Relaxed surfaces of GeTe2 (P42/nmc)

Miller indices refer to the conventional cell with roughly a = 8.2 Å, c = 11.8 Å. A slab's termination, or an adsorbate's site, needn't be the most stable one. Unless it was free, the lattice is the bulk crystal's, which may come from another functional.

A (102) slab (24 Ge and 48 Te atoms), relaxed in r2SCAN+D4 with the first 44 atoms held:
72
Lattice="8.212 0 0 0 20.1935 0 0 0 31.2093" pbc="T T F"
Te 4.106 11.802 11.908
Te 0 1.74 11.956
Te 0 11.837 11.956
Ge 4.106 19.442 11.969
Te 4.106 1.868 12.135
Ge 0 4.356 12.051
Te 1.93 15.363 13.144
Te 6.282 15.363 13.144
Ge 2.034 7.66 13.175
Ge 6.178 7.66 13.175
Te 2.176 5.065 13.288
Te 6.036 5.065 13.288
Ge 2.072 12.768 13.257
Ge 6.14 12.768 13.257
Te 0 18.56 14.297
Ge 4.106 16.072 14.38
Ge 0 0.985 14.463
Te 0 8.625 14.524
Te 4.106 8.591 14.476
Te 4.106 18.688 14.476
Te 2.176 1.926 15.533
Te 6.036 1.926 15.533
Te 1.93 11.822 15.676
Te 6.282 11.822 15.676
Te 4.106 5.123 16.686
Te 0 5.158 16.733
Ge 4.106 12.763 16.747
Te 0 15.254 16.733
Ge 0 17.871 16.829
Te 4.106 15.383 16.913
Te 1.93 8.683 17.922
Te 6.282 8.683 17.922
Ge 2.034 0.981 17.952
Ge 6.178 0.981 17.952
Ge 2.072 6.088 18.035
Ge 6.14 6.088 18.035
Te 2.176 18.58 18.065
Te 6.036 18.58 18.065
Te 0 11.881 19.074
Ge 4.106 9.393 19.158
Ge 0 14.5 19.24
Te 0 1.946 19.302
Te 4.106 1.912 19.254
Te 4.106 12.009 19.254
Te 4.018 18.566 7.101
Te 8.032 18.644 7.196
Te 1.633 1.751 8.343
Te 5.929 2.074 8.319
Ge 1.972 19.411 8.506
Ge 5.968 19.645 8.491
Ge 0.155 7.866 9.299
Te 0.522 5.018 9.466
Ge 3.724 2.55 9.641
Te 3.269 5.169 9.65
Te 6.128 8.262 10.645
Te 2.211 8.628 10.776
Te 6.234 18.537 10.807
Te 1.912 18.479 10.919
Te 6.018 15.463 20.29
Te 6.317 5.121 20.433
Te 2.128 15.405 20.402
Te 2.022 5.487 20.564
Te 7.375 8.58 21.56
Ge 7.83 11.199 21.568
Te 4.628 8.731 21.743
Ge 4.261 5.882 21.91
Ge 1.862 14.297 22.718
Ge 6.078 14.531 22.704
Te 1.823 11.675 22.89
Te 5.739 11.998 22.867
Te 3.926 15.299 24.013
Te 8.124 15.377 24.108

A (201) slab (24 Ge and 48 Te atoms), relaxed in r2SCAN+D4 with the first 36 atoms held:
72
Lattice="8.212 0 0 0 24.8908 0 0 0 28.0592" pbc="T T F"
Ge 4.106 4.858 11.572
Ge 4.106 17.291 11.608
Ge 2.034 23.52 11.59
Ge 6.178 23.52 11.59
Te 4.106 12.377 12.045
Te 4.106 0.14 12.118
Te 0 0.195 12.138
Te 0 12.433 12.065
Ge 0 7.714 12.611
Ge 2.072 13.943 12.593
Ge 6.14 13.943 12.593
Ge 0 20.172 12.575
Te 2.176 9.099 12.944
Te 6.036 9.099 12.944
Te 2.176 21.464 13.177
Te 6.036 21.464 13.177
Te 0 5.477 13.984
Te 0 17.978 14.003
Te 4.106 5.685 14.056
Te 4.106 18.186 14.076
Te 1.93 2.199 14.882
Te 6.282 2.199 14.882
Te 1.93 14.563 15.115
Te 6.282 14.563 15.115
Ge 4.106 15.949 15.448
Ge 4.106 3.491 15.485
Ge 2.034 9.72 15.466
Ge 6.178 9.72 15.466
Te 0 23.523 15.941
Te 4.106 23.468 15.922
Te 4.106 11.23 15.994
Te 0 11.286 16.014
Ge 2.072 0.143 16.469
Ge 6.14 0.143 16.469
Ge 0 6.372 16.451
Ge 0 18.805 16.487
Te 1.815 5.2 7.142
Te 6.142 5.643 7.424
Ge 3.811 6.896 7.561
Te 4.208 1.668 7.899
Te 8.16 1.693 7.991
Ge 0.23 21.422 8.339
Ge 6.147 3.305 8.543
Ge 2.101 3.084 8.575
Te 2.242 22.972 9.081
Te 6.175 22.466 9.212
Te 0.652 6.888 10.108
Te 0.663 19.193 10.099
Te 3.427 19.466 10.157
Te 3.432 7.173 10.317
Te 1.974 15.912 10.979
Te 6.285 16.032 10.962
Te 6.402 3.795 11.11
Te 2.047 3.291 11.179
Te 2.296 19.867 16.949
Te 6.153 20.372 16.88
Te 2.179 7.631 17.097
Te 6.08 7.751 17.08
Te 7.538 16.49 17.742
Te 7.533 4.197 17.902
Te 4.769 4.47 17.961
Te 4.758 16.775 17.951
Te 2.069 1.197 18.847
Te 6.348 0.691 18.978
Ge 2.041 20.358 19.516
Ge 6.207 20.579 19.484
Ge 4.336 2.241 19.72
Te 4.054 21.969 20.068
Te 0.102 21.995 20.16
Ge 7.917 16.767 20.499
Te 2.036 18.02 20.635
Te 5.921 18.463 20.917

A (001) slab (8 Ge and 16 Te atoms), relaxed in r2SCAN+D4:
24
Lattice="8.212 0 0 0 8.212 0 0 0 26.2879" pbc="T T F"
Te 0 0 7.151
Te 4.106 0 7.268
Ge 2.003 0 8.846
Ge 6.209 0 8.846
Te 2.166 2.196 10.197
Te 6.046 2.196 10.197
Te 2.166 6.016 10.197
Te 6.046 6.016 10.197
Ge 0 2.05 11.625
Ge 0 6.162 11.625
Te 4.106 0 13.049
Te 4.106 4.106 13.025
Te 0 4.106 13.239
Te 0 0 13.262
Ge 4.106 2.056 14.663
Ge 4.106 6.156 14.663
Te 1.94 1.91 16.091
Te 6.272 1.91 16.091
Te 1.94 6.302 16.091
Te 6.272 6.302 16.091
Ge 2.103 4.106 17.442
Ge 6.109 4.106 17.442
Te 0 4.106 19.02
Te 4.106 4.106 19.137

A (111) slab (16 Ge and 32 Te atoms), relaxed in r2SCAN+D4 with the first 20 atoms held:
48
Lattice="11.6136 0 0 5.8068 13.1053 0 0 0 27.5868" pbc="T T F"
Ge 7.245 2.029 11.831
Ge 7.245 8.593 11.807
Te 11.614 6.75 12.336
Te 2.729 0.12 12.492
Te 8.885 0.12 12.492
Te 5.807 6.596 12.648
Ge 13.052 4.753 13.177
Ge 13.052 11.317 13.153
Te 11.614 2.628 13.732
Te 14.517 9.234 13.758
Te 8.71 9.378 13.829
Te 5.807 2.879 13.855
Ge 4.369 0.754 14.409
Ge 10.175 7.295 14.434
Te 5.807 12.016 14.938
Te 3.078 5.387 15.095
Te 8.536 5.387 15.095
Te 11.614 11.862 15.251
Ge 10.175 3.478 15.756
Ge 15.982 10.019 15.78
Te 6.185 8.668 7.012
Ge 7.855 6.807 7.795
Ge 4.515 9.933 8.592
Te 6.254 4.769 8.997
Te 8.322 11.406 9.041
Te 14.678 7.989 9.721
Te 5.732 1.233 9.782
Te 8.956 7.651 10.085
Ge 4.403 5.992 10.581
Ge 10.168 12.35 10.719
Te 8.271 4.291 10.823
Te 6.249 10.864 10.771
Te 2.845 3.963 11.133
Te 11.695 10.3 11.186
Te 11.532 8.312 16.401
Te 2.962 1.544 16.454
Te 9.149 1.216 16.764
Te 5.365 7.748 16.816
Ge 13.06 6.262 16.867
Ge 7.21 12.62 17.006
Te 14.271 10.962 17.502
Te 11.689 4.274 17.805
Te 8.55 10.623 17.865
Te 3.292 7.206 18.546
Te 11.166 0.738 18.59
Ge 7.099 8.679 18.995
Ge 15.372 11.805 19.792
Te 5.429 9.944 20.575

A (111) slab (24 Ge and 48 Te atoms), relaxed in r2SCAN+D4 with the first 20 atoms held:
72
Lattice="11.6136 0 0 5.8068 13.1053 0 0 0 32.7925" pbc="T T F"
Ge 4.369 0.754 14.409
Ge 10.175 7.295 14.434
Te 5.807 12.016 14.938
Te 3.078 5.387 15.095
Te 8.536 5.387 15.095
Te 11.614 11.862 15.251
Ge 10.175 3.478 15.756
Ge 15.982 10.019 15.78
Te 5.807 7.894 16.334
Te 8.71 1.395 16.36
Te 2.903 1.539 16.432
Te 11.614 8.145 16.458
Ge 13.052 6.02 17.012
Ge 7.245 12.561 17.037
Te 5.807 4.177 17.541
Te 8.885 10.653 17.698
Te 14.343 10.653 17.698
Te 11.614 4.023 17.854
Ge 7.245 2.18 18.383
Ge 7.245 8.744 18.359
Te 5.934 8.788 7.11
Ge 7.569 6.845 7.729
Ge 16.04 10.072 8.853
Te 5.919 4.941 9.03
Te 8.16 11.318 9.1
Te 5.265 1.187 9.557
Te 8.997 7.465 9.931
Te 14.497 8.128 9.898
Te 7.953 4.19 10.722
Ge 4.253 6.153 10.773
Ge 9.942 12.301 10.762
Te 6.259 10.614 10.971
Te 2.741 4.065 11.176
Te 11.661 10.39 11.188
Ge 6.776 1.965 11.532
Ge 7.478 8.363 11.788
Te 8.679 0.309 12.194
Te 11.643 6.778 12.375
Te 2.615 0.113 12.634
Te 5.678 6.798 12.86
Ge 13.08 11.425 13.124
Ge 12.964 4.763 13.253
Te 14.82 9.471 13.479
Te 11.461 2.663 13.635
Te 5.692 2.855 13.729
Te 8.721 9.353 13.838
Te 8.699 6.686 18.954
Te 5.921 0.079 19.064
Te 0.152 0.271 19.157
Te 14.214 6.569 19.313
Ge 16.07 11.276 19.54
Ge 4.34 4.615 19.668
Te 11.742 9.241 19.932
Te 8.998 2.821 20.158
Te 5.777 9.261 20.418
Te 2.934 2.625 20.598
Ge 9.942 7.676 21.004
Ge 4.838 0.969 21.261
Te 5.76 5.649 21.604
Te 14.679 11.974 21.616
Te 11.161 5.425 21.822
Ge 7.478 3.738 22.03
Ge 13.167 9.886 22.02
Te 9.467 11.85 22.07
Te 14.537 7.911 22.895
Te 8.423 8.574 22.861
Te 6.348 1.747 23.235
Te 9.26 4.722 23.693
Te 11.501 11.098 23.762
Ge 12.994 5.967 23.939
Ge 9.851 9.194 25.064
Te 11.487 7.251 25.682

A (101) slab (16 Ge and 32 Te atoms), relaxed in r2SCAN+D4:
48
Lattice="8.212 0 0 0 14.3341 0 0 0 25.9493" pbc="T T F"
Ge 0 4.681 6.697
Te 4.106 9.788 7.458
Te 0 9.84 7.6
Te 4.106 4.249 7.79
Te 0 2.345 7.895
Te 2.041 6.168 7.878
Te 6.171 6.168 7.878
Te 1.979 13.564 7.91
Te 6.233 13.564 7.91
Ge 2.124 11.099 8.583
Ge 6.088 11.099 8.583
Ge 4.106 0.571 8.814
Ge 0 2.531 10.488
Ge 2.042 6.025 10.56
Ge 6.17 6.025 10.56
Te 4.106 7.538 11.149
Te 1.964 10.706 11.166
Te 6.248 10.706 11.166
Te 0 7.454 11.341
Te 0 0.102 11.38
Te 2.224 3.566 11.367
Te 5.988 3.566 11.367
Te 4.106 0.183 11.467
Ge 4.106 11.985 11.966
Ge 0 0.327 13.983
Te 0 12.129 14.482
Te 4.106 4.858 14.608
Te 1.882 8.746 14.582
Te 6.33 8.746 14.582
Te 4.106 12.21 14.569
Te 2.142 1.606 14.784
Te 6.07 1.606 14.784
Te 0 4.774 14.8
Ge 2.064 6.286 15.389
Ge 6.148 6.286 15.389
Ge 4.106 9.781 15.461
Ge 0 11.741 17.136
Ge 1.982 1.213 17.366
Ge 6.23 1.213 17.366
Te 2.127 13.082 18.039
Te 6.085 13.082 18.039
Te 2.065 6.144 18.071
Te 6.147 6.144 18.071
Te 4.106 9.967 18.054
Te 0 8.063 18.159
Te 4.106 2.472 18.349
Te 0 2.524 18.492
Ge 4.106 7.631 19.252
